Relaxed structures: amorphous Si63Al37 oxynitride with 58% N

A learned potential made each cell by melting and quenching, and DFT then relaxed it at 0 K.

A cell of the glass, with its volume free (Al15N35O24Si27), relaxed in r2SCAN+rVV10:
101
Lattice="10.3602 0 0 0 10.3602 0 0 0 10.3602" pbc="T T T"
N 3.533 0.11 0.207
N 5.984 9.179 0.203
O -0.001 1.851 0.252
Si 4.313 8.903 0.407
O 5.548 6.532 0.839
N 6.739 1.441 0.908
O 9.561 7.725 0.916
Si 6.014 2.918 0.991
N 9.977 5.12 1.027
O 0.254 10.023 1.025
N 4.31 2.604 1.248
Si 8.779 6.329 1.172
O 3.346 4.902 1.392
Al 2.659 6.653 1.527
Si 3.647 1.033 1.641
Si 0.485 1.133 1.721
N 3.589 8.197 1.753
Al 0.384 8.529 2.101
N 2.083 1.551 2.187
N 5.984 4.231 2.206
Si 6.139 5.987 2.245
O 7.743 9.532 2.243
Si 4.283 3.898 2.411
Al 6.58 0.468 2.471
N 7.699 6.697 2.463
Al 0.43 4.945 2.648
O 4.741 0.289 2.669
N 1.255 6.717 2.684
O 9.71 1.492 2.836
Si 8.022 8.26 3.176
O 1.357 9.554 3.322
Al 4.268 8.182 3.398
N 5.181 6.541 3.57
O 7.198 1.551 3.724
Si 2.225 2.387 3.719
N 0.97 3.506 3.688
N 9.657 8.258 3.749
N 3.704 3.293 3.824
Si 0.317 6.865 4.123
Si 8.74 1.646 4.151
N 9.775 5.463 4.19
O 7.079 8.772 4.429
Si 2.189 9.854 4.647
N 2.381 1.162 4.903
N 3.4 8.657 4.935
Si 0.053 4.116 4.99
Si 5.428 6.052 5.184
Al 4.675 3.081 5.321
N 8.935 3.1 5.297
Al 9.863 9.296 5.323
N 9.239 0.619 5.417
O 1.292 7.012 5.395
N 5.981 4.368 5.608
Si 2.816 7.339 5.945
O 4.985 1.375 5.967
N 3.941 6.08 6.024
Si 7.269 8.538 6.037
O 1.158 9.518 6.014
N 6.504 7.016 6.102
Si 7.492 3.732 6.195
Al 3.212 1.418 6.484
N 0.782 4.292 6.484
N 8.927 8.265 6.479
Si 9.029 1.717 6.703
O 6.625 9.844 6.746
N 3.529 3.257 6.829
N 7.333 2.172 6.964
Si 6.111 0.972 7.127
Al 4.426 4.852 7.298
N 8.128 4.924 7.357
Si 7.114 6.377 7.508
Al 9.974 5.069 7.582
N 2.372 7.759 7.576
Si 1.598 9.329 7.668
Al 1.957 3.669 7.778
N 2.699 0.304 7.854
N 9.972 1.763 8.107
Si 9.254 8.068 8.146
O 5.892 5.526 8.268
O 10.044 6.53 8.625
N 7.613 7.629 8.551
N 0.142 9.211 8.569
N 5.409 0.926 8.708
O 3.354 5.211 8.751
Si 2.883 6.919 8.968
Si 3.677 0.968 9.106
N 0.583 4.203 9.075
O 2.997 2.563 9.278
Al 7.19 4.529 9.263
O 8.091 0.074 9.39
Si 9.852 2.882 9.4
O 4.103 7.845 9.482
Al 9.823 0.23 9.581
O 8.359 3.349 9.719
O 5.703 3.747 9.922
Si 6.593 0.307 9.968
Si 0.461 5.687 10.001
Al 6.59 7.494 10.115
Al 3.825 3.89 10.167
N 1.818 6.636 10.234
O 7.73 5.891 10.333

A cell of the glass, with its volume free (Al15N33O25Si26), relaxed in r2SCAN+rVV10:
99
Lattice="10.3603 0 0 0 10.3603 0 0 0 10.3603" pbc="T T T"
Al 6.351 4.609 0.212
Al 7.019 9.254 0.216
O 3.684 2.996 0.354
O 0.506 9.076 0.381
N 8.645 0.045 0.494
N 5.148 8.636 0.628
Al 4.7 6.658 0.711
N 0.451 4.206 0.808
N 8.312 7.833 0.842
Si 1.866 5.437 1.002
Si 1.816 8.269 0.959
O 6.189 2.848 1.085
Al 7.595 1.536 1.193
Si 0.29 2.408 1.236
Si 9.475 9.122 1.235
Si 9.053 4.328 1.352
N 6.269 6.023 1.363
N 1.067 6.828 1.527
O 6.555 0.08 1.618
Si 4.567 2.481 1.585
N 8.998 2.648 1.671
N 3.434 5.622 1.653
N 4.167 0.91 1.977
Si 5.023 9.814 1.964
Si 7.574 6.761 2.108
N 2.649 9.112 2.145
O 1.331 1.88 2.294
N 8.698 5.5 2.481
Al 2.457 0.626 2.651
O 9.763 9.441 2.76
O 4.178 3.346 2.92
Si 3.572 4.841 3.146
Al 1.326 6.67 3.334
N 4.992 8.942 3.543
N 1.913 4.932 3.724
N 7.582 7.603 3.705
Si 3.249 8.89 3.741
O 4.706 5.581 4.09
O 10.251 7.192 4.129
Al 9.25 8.669 4.207
Al 8.839 6.033 4.295
O 7.309 10.176 4.318
O 2.585 7.489 4.366
N 2.507 10.305 4.354
Si 6.449 8.739 4.483
O 7.109 4.444 4.807
O 9.751 4.293 4.873
O 8.602 2.086 5.059
Si 1.095 4.372 5.104
Si 5.531 4.884 5.301
Si 8.166 0.565 5.498
Si 8.345 3.596 5.582
O 4.639 3.599 5.676
N 9.437 9.789 5.704
N 1.796 3.027 5.796
Si 2.876 0.048 5.974
N 8.793 6.469 6.087
O 6.444 8.583 6.131
O 1.078 5.734 6.156
Al 2.388 7.432 6.17
Si 3.44 2.768 6.313
O 3.272 8.912 6.398
N 3.981 1.167 6.455
O 7.222 0.958 6.732
N 5.69 5.838 6.654
O 1.402 0.475 6.919
Si 10.184 6.601 6.952
Si 0.175 9.646 6.991
Al 7.461 5.853 7.118
N 0.831 8.035 7.126
N 7.973 3.995 7.203
Al 1.307 2.387 7.482
O 3.113 6.386 7.472
Si 6.526 8.437 7.814
Si 4.744 6.318 7.974
N 3.044 2.898 8.055
Si 6.934 1.046 8.312
Al 4.112 1.364 8.314
N 4.967 7.959 8.346
N 0.03 3.385 8.365
N 7.513 7.165 8.391
O 9.849 10.172 8.36
Si 8.662 3.456 8.632
O 5.686 1.985 8.676
N 10.287 6.188 8.749
Al 1.837 6.895 8.741
N 6.824 9.802 8.804
N 8.235 1.876 9.142
O 3.689 10.351 9.234
Si 0.547 4.637 9.348
Al 3.556 4.062 9.379
N 4.942 5.317 9.413
Si 4.141 8.852 9.54
Si 9.486 0.758 9.598
N 2.116 5.201 9.638
Al 8.607 6.649 9.674
N 2.783 7.876 9.959
N 8.257 4.631 10.054
O 0.44 1.515 10.218

A cell of the glass, with its volume free (Al16N34O25Si26), relaxed in r2SCAN+rVV10:
101
Lattice="10.4258 0 0 0 10.4258 0 0 0 10.4258" pbc="T T T"
O 0.776 8.926 0.011
Si 0.701 4.861 0.084
O 6.702 6.664 0.093
O 6.513 9.285 0.186
Si 10.327 7.62 0.305
O 1.207 6.483 0.448
Al 5.35 7.753 0.445
N 8.757 0.225 0.477
N 1.127 0.843 0.511
N 2.03 3.923 0.534
O 3.828 1.93 0.667
Si 8.808 3.402 0.897
N 9.719 4.84 1.088
Si 3.633 4.368 1.153
O 7.246 3.842 1.285
Si 7.193 10.41 1.277
N 6.113 1.296 1.373
Si 9.992 0.81 1.55
Al 1.695 9.865 1.726
O 9.687 7.507 1.771
N 9.308 2.272 2.061
Si 2.018 6.649 2.147
O 5.049 8.235 2.094
O 3.406 10.407 2.136
N 3.406 5.765 2.158
N 2.301 8.25 2.247
Si 9.761 5.973 2.416
N 4.506 3.577 2.526
Al 4.141 1.595 2.654
Al 6.325 2.917 2.677
Si 3.781 8.888 2.805
N 0.188 10.247 2.802
O 0.863 5.857 2.946
O 7.485 10.067 2.864
Si 4.455 5.157 3.341
O 5.988 5.701 3.271
O 8.615 5.931 3.488
Al 9.056 2.68 3.778
O 5.597 1.668 3.88
O 3.122 1.636 4.156
N 7.419 3.72 4.294
Si 7.261 5.533 4.291
Si 10.388 9.412 4.28
O 10.317 3.623 4.4
O 0.568 7.941 4.512
N 3.748 9.219 4.45
Si 7.587 10.365 4.484
O 3.947 5.455 4.833
O 8.762 9.201 4.873
Al 2.596 0.205 5.009
N 8.428 1.38 5.011
Al 4.651 1.947 5.408
O 6.344 9.768 5.408
N 7.118 6.568 5.629
N 0.888 10.146 5.629
Si 7.614 2.774 5.809
Si 4.734 9.452 5.786
Si 10.423 3.83 5.971
O 3.671 3.18 6.285
O 0.576 5.327 6.261
Al 8.287 7.828 6.292
Al 0.866 8.144 6.253
N 3.911 0.474 6.406
Al 3.92 4.911 6.43
N 6.178 2.325 6.548
N 0.997 2.642 6.666
Al 0.175 0.996 6.757
N 8.888 3.541 6.817
Al 5.919 7.023 6.973
O 9.804 7.791 7
N 4.594 8.355 7.048
Si 2.434 3.08 7.423
O 5.093 5.584 7.529
N 1.956 7.306 7.518
Si 1.253 5.741 7.694
N 2.673 4.768 7.871
N 7.178 7.918 8.046
Si 3.608 0.573 8.118
Si 6.35 1.742 8.125
Si 3.286 8.171 8.247
N 7.649 0.629 8.318
N 10.324 0.446 8.481
Si 9.046 4.113 8.496
N 2.779 1.97 8.618
N 2.577 9.745 8.658
Al 6.626 9.571 8.791
N 5.16 0.52 8.89
N 0.185 4.945 8.853
N 7.778 5.126 8.933
Al 4.037 5.646 9.012
Si 8.931 1.036 9.336
Si 7.758 6.786 9.251
N 6.112 2.798 9.398
Si 1.109 10.229 9.444
N 4.034 7.42 9.564
O 9.229 7.382 9.645
N 9.081 2.785 9.702
Al 6.448 4.487 10.121
Si 5.293 1.678 10.35
Al 2.253 2.226 10.365
N 4.674 4.734 10.366

A cell of the glass, with its volume free (Al15N33O23Si25), relaxed in r2SCAN+rVV10:
96
Lattice="10.1895 0 0 0 10.1895 0 0 0 10.1895" pbc="T T T"
Al 5.577 0.88 0.095
Si 2.915 1.56 0.176
N 7.143 1.812 0.313
N 4.376 2.293 0.332
N 6.173 7.016 0.415
N 2.988 10.072 0.506
O 1.681 2.548 0.727
N 3.565 7.541 0.935
Al 4.302 4.033 0.974
Si 8.594 1.295 1.099
Si 2.162 6.566 1.086
Al 7.262 8.429 1.128
N 6.482 4.24 1.156
O 2.487 4.938 1.269
N 5.639 9.773 1.48
Si 3.931 9.11 1.612
Si 6.414 5.959 1.699
N 8.93 2.682 2.058
Al 1.925 3.417 2.229
N 8.214 0.002 2.308
Si 7.387 3.329 2.425
N 7.696 6.769 2.438
N 1.362 6.969 2.532
O 3.701 3.429 2.673
O 5.08 5.594 2.688
Si 6.556 0.43 2.808
O 1.176 1.807 3.067
N 6.497 2.111 3.244
N 0.62 4.159 3.258
N 3.582 8.987 3.273
Si 9.953 2.722 3.451
Si 4.222 4.633 3.714
Si 1.085 5.694 3.689
Al 2.007 8.226 3.745
N 7.625 4.291 3.857
Si 8.16 6.016 3.895
Al 9.3 10.065 3.982
O 5.952 9.952 4.139
N 2.824 5.3 4.374
O 3.511 1.067 4.489
N 9.783 6.266 4.46
Si 4.389 9.811 4.523
Al 1.566 1.088 4.62
N 0.904 9.538 4.619
Si 6.622 3.084 4.741
N 9.529 1.671 4.818
O 8.359 9.042 4.908
N 5.042 3.772 4.99
O 7.336 6.563 5.184
Al 3.74 2.574 5.441
N 2.21 7.491 5.479
O 4.805 6.718 5.713
Si 3.22 6.178 5.82
N 1.98 2.278 6.053
Si 9.976 6.157 6.118
O 4.487 9.442 6.08
N 7.148 2.247 6.192
Si 1.28 8.698 6.165
O 1.042 5.17 6.291
Si 6.282 6.752 6.345
Si 8.801 1.674 6.472
Al 8.392 8.845 6.567
Al 0.993 3.578 6.908
O 8.889 5.257 6.918
O 4.195 1.815 7.008
N 10.115 7.703 6.978
O 6.738 8.246 6.989
Si 2.604 1.162 7.263
N 3.369 5.234 7.268
N 2.067 9.732 7.254
O 9.803 2.622 7.445
N 8.755 0.214 7.451
Al 5.907 1.822 7.511
Al 5.252 9.073 7.586
N 6.485 5.743 7.688
Al 5.002 4.807 8.059
Si 8.056 5.485 8.281
O 5.657 0.362 8.517
O 5.89 3.277 8.59
O 4.466 7.916 8.594
O 1.435 3.964 8.651
N 2.113 1.419 8.84
Si 2.513 5.268 8.77
Si 0.154 7.37 8.826
O 8.903 6.632 9.087
Si 9.146 10.01 9.126
O 8.198 4.168 9.241
Al 1.894 9.697 9.181
Al 0.628 2.439 9.374
N 0.27 8.922 9.389
N 1.536 6.515 9.492
N 4.14 5.278 9.656
Si 6.958 3.36 9.904
Si 4.643 6.996 9.919
O 7.896 9.266 9.878
N 9.676 1.178 10.017
